Relaxed structures: P63/mmc Cd(0001) on Cmce Ga(100)

9 cells of Cd(0001) on 2 of Ga(100), with [2-1-10] along [01-1]; the film is strained by +0.3% and −2.3% in the plane and +2.6% along its normal. The learned potential PET-MAD placed the film on the substrate, for up to three pairs of terminations. DFT then relaxed up to 6 Å on each side of the interface, with the rest of the substrate held and the rest of the film rigid, and the same atoms of each slab alone.

The strained slab of P63/mmc Cd(0001) alone (Cd45), relaxed in r2SCAN+rVV10:
45
Lattice="4.4828 7.5639 0 -4.4828 7.5639 0 0 0 25.6" pbc="T T F"
Cd 0.282 1.191 7.312
Cd -1.212 3.713 7.31
Cd 1.777 3.713 7.307
Cd -2.706 6.234 7.31
Cd 0.282 6.233 7.304
Cd 3.271 6.234 7.309
Cd -1.212 8.755 7.31
Cd 1.777 8.755 7.316
Cd 0.283 11.276 7.306
Cd 0.287 2.842 10.069
Cd -1.207 5.363 10.072
Cd 1.781 5.364 10.071
Cd -2.701 7.885 10.074
Cd 0.287 7.885 10.068
Cd 3.276 7.885 10.075
Cd -1.207 10.406 10.073
Cd 1.781 10.406 10.076
Cd 0.287 12.927 10.069
Cd 0.289 1.166 12.79
Cd -1.205 3.688 12.79
Cd 1.784 3.688 12.79
Cd -2.699 6.209 12.79
Cd 0.29 6.209 12.79
Cd 3.278 6.209 12.79
Cd -1.205 8.73 12.79
Cd 1.784 8.73 12.79
Cd 0.289 11.251 12.79
Cd 0.29 2.835 15.609
Cd -1.205 5.356 15.609
Cd 1.784 5.356 15.609
Cd -2.699 7.878 15.609
Cd 0.29 7.878 15.609
Cd 3.278 7.878 15.609
Cd -1.205 10.399 15.609
Cd 1.784 10.399 15.609
Cd 0.29 12.92 15.609
Cd 0.286 1.175 18.464
Cd -1.208 3.696 18.464
Cd 1.78 3.696 18.464
Cd -2.703 6.217 18.464
Cd 0.286 6.217 18.464
Cd 3.274 6.217 18.464
Cd -1.208 8.739 18.464
Cd 1.78 8.739 18.464
Cd 0.286 11.26 18.464
